Relaxed point defects in Mg4B6O13 (I-43m)

Each is one defect in a periodic cell, named by the atoms that it adds and removes. Nearby atoms may have rearranged, and its site needn't be the most stable one. Unless it was free, the lattice is the bulk crystal's, which may come from another functional.

N in place of one O atom (B24Mg16NO51, charge +1), loosely relaxed in r2SCAN:
92
Lattice="-7.4797 -7.4797 0 -7.4797 0 -7.4797 0 -7.4797 -7.4797" pbc="T T T"
Mg -8.709 -8.622 -13.864
Mg -13.833 -13.871 -13.825
Mg -10.055 -12.383 -12.368
Mg -12.349 -10.038 -12.376
O -8.696 -8.577 -11.885
N -6.597 -6.822 -11.722
B -7.604 -9.294 -11.316
B -5.292 -7.39 -11.265
O -11.199 -11.208 -11.207
B -9.483 -7.489 -11.215
B -7.552 -5.713 -11.145
O -6.63 -8.1 -10.797
O -8.676 -6.43 -10.56
O -10.258 -8.138 -10.17
O -4.635 -6.754 -10.212
Mg -10.003 -10.069 -10.053
O -7.994 -9.993 -10.106
O -6.87 -4.89 -10.144
Mg -12.388 -12.276 -10.011
B -7.423 -11.176 -9.345
B -11.278 -7.499 -9.329
B -3.65 -7.461 -9.335
B -7.485 -3.787 -9.343
Mg -8.612 -13.764 -8.652
Mg -13.824 -8.674 -8.656
Mg -6.371 -8.613 -8.668
O -8.519 -11.796 -8.581
O -4.389 -8.526 -8.603
Mg -8.697 -6.324 -8.595
O -6.399 -3.158 -8.559
O -6.394 -10.572 -8.506
O -11.882 -8.542 -8.504
O -10.633 -6.456 -8.502
O -3.066 -6.448 -8.479
O -8.535 -4.382 -8.512
O -10.151 -10.165 -8.11
O -4.766 -4.791 -8.092
B -9.333 -11.216 -7.478
B -5.588 -11.238 -7.462
B -3.766 -9.351 -7.502
B -11.205 -9.348 -7.487
O -7.485 -7.475 -7.486
B -11.235 -5.625 -7.452
B -3.723 -5.612 -7.461
B -9.364 -3.738 -7.48
B -5.588 -3.74 -7.472
O -4.789 -10.175 -6.851
O -2.655 -4.799 -6.852
O -4.772 -2.685 -6.851
O -10.173 -4.798 -6.84
O -10.532 -8.524 -6.468
O -3.162 -8.509 -6.462
O -6.402 -11.899 -6.419
O -8.501 -10.63 -6.406
O -11.849 -6.452 -6.355
O -4.393 -6.409 -6.435
O -6.409 -4.331 -6.391
O -8.53 -3.087 -6.446
Mg -8.592 -8.674 -6.309
Mg -6.332 -6.299 -6.322
B -7.443 -11.276 -5.592
B -11.111 -7.508 -5.617
B -3.794 -7.467 -5.627
B -7.489 -3.699 -5.62
Mg -2.538 -4.906 -4.897
Mg -4.895 -2.659 -4.925
O -6.82 -10.235 -4.766
O -4.842 -8.094 -4.814
O -10.072 -6.86 -4.816
O -2.765 -6.842 -4.787
O -0.563 -4.904 -4.802
O -8.107 -4.722 -4.771
O -6.872 -2.586 -4.797
O -4.6 -0.713 -4.704
O -8.493 -8.558 -4.363
O -6.434 -6.401 -4.373
B -7.458 -9.392 -3.736
B -9.277 -7.479 -3.736
B -5.637 -7.475 -3.741
B -7.458 -5.565 -3.743
O -3.721 -3.751 -3.745
O -6.429 -8.553 -3.118
O -8.491 -6.397 -3.113
O -4.837 -6.858 -2.669
O -6.814 -4.711 -2.719
O -0.618 -2.742 -2.694
O -2.605 -0.613 -2.658
Mg -4.862 -4.916 -2.57
Mg -2.566 -2.572 -2.596
O -4.793 -4.813 -0.614
O -2.702 -2.688 -0.643
O -0.02 -0.017 -0.033

N in place of one O atom (B24Mg16NO51, charge +3, atomic moments summing to 1.5 μB), loosely relaxed in r2SCAN:
92
Lattice="-7.4797 -7.4797 0 -7.4797 0 -7.4797 0 -7.4797 -7.4797" pbc="T T T"
Mg -13.622 -13.624 -13.611
Mg -8.85 -8.85 -13.639
Mg -10.099 -12.424 -12.305
Mg -12.423 -10.101 -12.305
O -8.567 -8.568 -11.816
O -6.448 -6.448 -11.803
O -11.246 -11.247 -11.184
B -7.497 -9.375 -11.211
B -9.374 -7.499 -11.212
B -5.631 -7.515 -11.216
B -7.514 -5.631 -11.215
O -6.444 -8.567 -10.616
O -8.566 -6.445 -10.616
O -8.109 -10.176 -10.155
O -10.174 -8.109 -10.155
O -4.835 -6.891 -10.152
O -6.89 -4.836 -10.151
Mg -12.415 -12.416 -10.033
Mg -10.071 -10.071 -10.035
B -7.483 -11.235 -9.357
B -11.233 -7.484 -9.357
B -3.799 -7.497 -9.355
B -7.496 -3.799 -9.354
Mg -8.846 -13.666 -8.766
Mg -13.663 -8.846 -8.766
Mg -6.462 -8.672 -8.702
Mg -8.671 -6.463 -8.702
O -4.446 -8.616 -8.552
O -8.536 -11.827 -8.53
O -6.424 -10.605 -8.541
O -11.824 -8.538 -8.531
O -3.209 -6.487 -8.501
O -10.605 -6.424 -8.542
O -8.613 -4.448 -8.55
O -6.486 -3.208 -8.501
O -10.193 -10.195 -8.095
O -4.82 -4.82 -8.087
B -9.372 -11.227 -7.473
B -5.648 -11.238 -7.504
B -11.224 -9.373 -7.473
O -7.513 -7.515 -7.477
N -14.699 -7.234 -7.472
B -11.237 -5.648 -7.504
B -3.785 -5.624 -7.458
B -5.623 -3.786 -7.458
B -4.119 -9.123 -7.337
B -9.121 -4.119 -7.336
O -2.685 -4.846 -6.882
O -4.844 -2.686 -6.881
O -4.783 -10.195 -6.832
O -10.195 -4.781 -6.831
O -3.208 -8.533 -6.493
O -8.532 -3.207 -6.492
O -6.44 -11.802 -6.425
O -8.574 -10.608 -6.409
O -10.606 -8.575 -6.409
O -11.801 -6.44 -6.425
O -4.405 -6.423 -6.384
O -6.423 -4.406 -6.384
Mg -8.66 -8.662 -6.299
Mg -6.356 -6.357 -6.324
B -7.521 -11.22 -5.606
B -11.219 -7.522 -5.606
B -3.791 -7.445 -5.562
B -7.444 -3.792 -5.562
Mg -2.599 -4.954 -4.943
Mg -4.952 -2.6 -4.942
O -6.89 -10.178 -4.783
O -4.805 -8.134 -4.786
O -10.178 -6.891 -4.783
O -2.689 -6.9 -4.818
O -8.133 -4.806 -4.786
O -0.642 -4.811 -4.796
O -6.898 -2.691 -4.817
O -4.811 -0.642 -4.797
O -6.466 -6.467 -4.378
O -8.64 -8.641 -4.31
O -3.765 -3.767 -3.823
B -7.497 -9.391 -3.724
B -9.39 -7.497 -3.724
B -5.636 -7.49 -3.743
B -7.489 -5.637 -3.744
O -6.458 -8.558 -3.135
O -8.557 -6.459 -3.135
Mg -2.491 -2.491 -3.125
O -4.818 -6.871 -2.691
O -6.87 -4.82 -2.691
Mg -4.904 -4.905 -2.592
O -0.642 -2.738 -2.648
O -2.737 -0.642 -2.648
O -4.79 -4.79 -0.616
O -0.597 -0.587 -0.433

N in place of one O atom (B24Mg16NO51, atomic moments summing to 0.7 μB), loosely relaxed in r2SCAN:
92
Lattice="-7.4797 -7.4797 0 -7.4797 0 -7.4797 0 -7.4797 -7.4797" pbc="T T T"
Mg -13.794 -13.793 -13.918
Mg -8.634 -8.632 -13.795
Mg -10.062 -12.38 -12.377
Mg -12.385 -10.059 -12.38
N -6.503 -6.502 -11.899
O -8.523 -8.523 -11.841
O -11.226 -11.221 -11.22
B -7.479 -9.354 -11.215
B -9.357 -7.479 -11.215
B -5.587 -7.504 -11.221
B -7.506 -5.586 -11.222
O -6.409 -8.563 -10.586
O -8.564 -6.411 -10.586
O -8.112 -10.172 -10.165
O -10.173 -8.11 -10.164
O -4.785 -6.835 -10.174
O -6.838 -4.783 -10.176
Mg -10.062 -10.06 -10.066
Mg -12.369 -12.364 -10.026
B -3.737 -7.47 -9.35
B -7.473 -3.735 -9.35
B -7.482 -11.224 -9.347
B -11.226 -7.479 -9.348
Mg -8.657 -13.807 -8.66
Mg -13.81 -8.653 -8.658
Mg -6.314 -8.647 -8.636
Mg -8.65 -6.312 -8.638
O -8.531 -11.856 -8.53
O -6.431 -10.598 -8.523
O -11.857 -8.53 -8.531
O -4.365 -8.525 -8.532
O -10.602 -6.427 -8.523
O -3.119 -6.417 -8.526
O -8.526 -4.364 -8.531
O -6.421 -3.115 -8.526
O -10.182 -10.178 -8.123
O -4.793 -4.79 -8.091
B -9.352 -11.214 -7.483
B -5.622 -11.222 -7.462
B -3.74 -9.355 -7.486
B -11.217 -9.348 -7.482
O -7.476 -7.473 -7.488
B -11.224 -5.619 -7.461
B -3.737 -5.604 -7.468
B -9.356 -3.738 -7.485
B -5.608 -3.735 -7.468
O -4.795 -10.17 -6.85
O -10.172 -4.792 -6.849
O -2.684 -4.787 -6.843
O -4.79 -2.681 -6.844
O -6.444 -11.845 -6.404
O -8.529 -10.568 -6.449
O -10.57 -8.527 -6.447
O -3.108 -8.536 -6.435
O -11.845 -6.442 -6.402
O -4.364 -6.429 -6.422
O -6.431 -4.364 -6.422
O -8.54 -3.105 -6.434
Mg -8.627 -8.626 -6.311
Mg -6.314 -6.313 -6.328
B -7.502 -11.197 -5.6
B -11.201 -7.502 -5.598
B -3.737 -7.487 -5.612
B -7.489 -3.734 -5.614
Mg -2.598 -4.91 -4.891
Mg -4.911 -2.603 -4.891
O -6.855 -10.144 -4.796
O -4.789 -8.109 -4.793
O -10.148 -6.851 -4.797
O -2.685 -6.861 -4.797
O -8.11 -4.786 -4.794
O -0.672 -4.718 -4.752
O -6.863 -2.682 -4.798
O -4.721 -0.674 -4.75
O -8.533 -8.53 -4.361
O -6.425 -6.424 -4.38
B -7.478 -9.34 -3.736
B -9.344 -7.474 -3.737
B -5.607 -7.472 -3.745
B -7.474 -5.604 -3.746
O -3.751 -3.751 -3.732
O -6.424 -8.522 -3.118
O -8.525 -6.421 -3.119
O -4.789 -6.843 -2.692
O -6.846 -4.785 -2.694
O -0.62 -2.673 -2.673
O -2.677 -0.617 -2.675
Mg -4.899 -4.896 -2.557
Mg -2.575 -2.574 -2.599
O -4.82 -4.817 -0.601
O -2.702 -2.7 -0.646
O -7.494 -7.489 -0.042

N in place of one O atom (B24Mg16NO51, charge +2, atomic moments summing to 0.8 μB), loosely relaxed in r2SCAN:
92
Lattice="-7.4797 -7.4797 0 -7.4797 0 -7.4797 0 -7.4797 -7.4797" pbc="T T T"
Mg -13.543 -13.544 -14.436
Mg -8.69 -8.691 -13.688
O -7.298 -7.327 -13.724
Mg -10.039 -12.373 -12.334
Mg -12.373 -10.04 -12.335
O -8.613 -8.613 -11.744
O -11.212 -11.212 -11.181
B -7.504 -9.373 -11.185
B -9.374 -7.505 -11.185
B -5.36 -7.784 -11.065
B -7.785 -5.361 -11.066
O -6.45 -8.456 -10.573
O -8.458 -6.451 -10.573
O -4.779 -6.854 -10.218
O -6.855 -4.781 -10.218
O -8.064 -10.154 -10.095
Mg -10.021 -10.023 -10.069
O -10.155 -8.066 -10.095
Mg -12.356 -12.357 -10.025
B -7.44 -11.212 -9.31
B -3.701 -7.473 -9.303
B -11.212 -7.442 -9.31
B -7.472 -3.703 -9.302
Mg -8.732 -13.716 -8.716
Mg -13.718 -8.733 -8.716
Mg -6.335 -8.626 -8.574
Mg -8.627 -6.337 -8.574
O -8.481 -11.825 -8.477
O -6.378 -10.572 -8.501
O -11.825 -8.482 -8.477
O -4.367 -8.512 -8.524
O -10.573 -6.379 -8.501
O -3.144 -6.396 -8.528
O -8.51 -4.37 -8.523
O -6.395 -3.145 -8.528
O -10.142 -10.142 -8.112
O -4.811 -4.812 -8.087
B -9.337 -11.188 -7.464
B -11.188 -9.337 -7.464
B -3.721 -9.328 -7.458
B -3.747 -5.591 -7.455
B -9.326 -3.723 -7.458
B -5.59 -3.749 -7.455
B -5.591 -11.145 -7.422
O -7.467 -7.467 -7.433
B -11.144 -5.591 -7.422
O -2.687 -4.767 -6.867
O -4.766 -2.687 -6.867
O -4.769 -10.132 -6.814
O -10.131 -4.77 -6.814
O -6.421 -11.782 -6.363
O -8.537 -10.569 -6.39
O -10.569 -8.536 -6.39
O -3.104 -8.492 -6.426
O -11.781 -6.42 -6.362
O -4.338 -6.387 -6.372
O -6.386 -4.34 -6.372
O -8.491 -3.105 -6.427
Mg -8.623 -8.624 -6.277
Mg -6.297 -6.299 -6.286
B -7.484 -11.168 -5.585
B -11.166 -7.484 -5.583
B -3.728 -7.465 -5.579
B -7.464 -3.729 -5.579
Mg -4.911 -2.671 -4.95
Mg -2.672 -4.91 -4.949
O -4.767 -8.089 -4.761
O -8.088 -4.768 -4.761
O -0.67 -4.791 -4.765
O -4.788 -0.671 -4.763
O -6.856 -10.162 -4.748
O -10.16 -6.856 -4.748
O -2.665 -6.851 -4.745
O -6.851 -2.666 -4.745
O -8.528 -8.529 -4.331
O -6.402 -6.403 -4.342
B -7.471 -9.327 -3.715
B -9.326 -7.472 -3.714
B -5.588 -7.451 -3.719
B -7.45 -5.589 -3.719
O -3.728 -3.726 -3.731
O -6.408 -8.516 -3.116
O -8.515 -6.409 -3.116
O -4.782 -6.822 -2.648
O -6.822 -4.782 -2.648
O -0.606 -2.668 -2.643
Mg -2.562 -2.564 -2.567
O -2.667 -0.609 -2.643
Mg -4.87 -4.87 -2.546
O -2.684 -2.686 -0.613
O -4.821 -4.821 -0.545
N -7.464 -7.46 -0.136

N in place of one O atom (B24Mg16NO51, charge -1), loosely relaxed in r2SCAN:
92
Lattice="-7.4797 -7.4797 0 -7.4797 0 -7.4797 0 -7.4797 -7.4797" pbc="T T T"
Mg -13.782 -13.785 -13.791
Mg -8.623 -8.624 -13.782
Mg -10.069 -12.387 -12.37
Mg -12.386 -10.069 -12.371
O -8.542 -8.544 -11.839
N -6.348 -6.35 -11.844
O -11.237 -11.236 -11.225
B -7.477 -9.354 -11.221
B -9.353 -7.479 -11.222
B -5.619 -7.443 -11.243
B -7.444 -5.621 -11.244
O -6.414 -8.577 -10.609
O -8.577 -6.418 -10.608
Mg -12.494 -12.493 -10.206
O -8.122 -10.186 -10.177
O -10.185 -8.124 -10.178
Mg -10.075 -10.077 -10.08
O -4.766 -6.918 -10.098
O -6.918 -4.768 -10.101
B -7.479 -11.214 -9.353
B -11.213 -7.48 -9.353
B -3.715 -7.504 -9.321
B -7.502 -3.717 -9.321
Mg -6.284 -8.617 -8.68
Mg -8.616 -6.285 -8.679
Mg -8.628 -13.794 -8.64
Mg -13.794 -8.628 -8.638
O -8.526 -11.845 -8.528
O -6.419 -10.582 -8.545
O -4.343 -8.562 -8.504
O -11.843 -8.528 -8.528
O -3.081 -6.452 -8.497
O -10.581 -6.42 -8.544
O -8.56 -4.344 -8.505
O -6.452 -3.082 -8.499
O -4.794 -4.795 -8.159
O -10.166 -10.167 -8.135
B -9.355 -11.207 -7.483
B -5.624 -11.218 -7.473
B -11.206 -9.355 -7.483
B -3.736 -9.371 -7.459
O -7.468 -7.47 -7.504
B -11.216 -5.624 -7.472
B -3.743 -5.604 -7.501
B -9.368 -3.738 -7.459
B -5.604 -3.744 -7.502
O -2.703 -4.773 -6.852
O -4.774 -2.704 -6.854
O -4.794 -10.182 -6.831
O -10.18 -4.793 -6.831
O -6.465 -11.833 -6.451
O -8.538 -10.563 -6.445
O -10.563 -8.538 -6.444
O -3.107 -8.547 -6.413
O -11.831 -6.465 -6.449
O -4.376 -6.428 -6.439
O -6.427 -4.377 -6.439
O -8.546 -3.108 -6.413
Mg -8.622 -8.623 -6.327
Mg -6.317 -6.318 -6.334
B -7.5 -11.206 -5.608
B -11.207 -7.501 -5.606
B -3.742 -7.484 -5.618
B -7.483 -3.742 -5.617
Mg -2.576 -4.909 -4.892
Mg -4.906 -2.578 -4.895
O -6.851 -10.153 -4.788
O -4.801 -8.108 -4.799
O -10.153 -6.852 -4.787
O -2.696 -6.857 -4.807
O -8.108 -4.801 -4.799
O -0.655 -4.722 -4.763
O -6.855 -2.697 -4.807
O -4.723 -0.658 -4.762
O -8.518 -8.519 -4.374
O -6.425 -6.427 -4.379
B -7.482 -9.344 -3.733
B -9.343 -7.483 -3.733
B -5.608 -7.477 -3.742
B -7.476 -5.609 -3.743
O -3.753 -3.753 -3.735
O -6.423 -8.525 -3.109
O -8.525 -6.423 -3.11
O -4.789 -6.844 -2.693
O -6.843 -4.791 -2.693
O -0.64 -2.653 -2.665
O -2.651 -0.641 -2.665
Mg -4.896 -4.898 -2.562
Mg -2.59 -2.592 -2.573
O -4.799 -4.8 -0.618
O -2.701 -2.703 -0.621
O -7.484 -7.482 -0.022
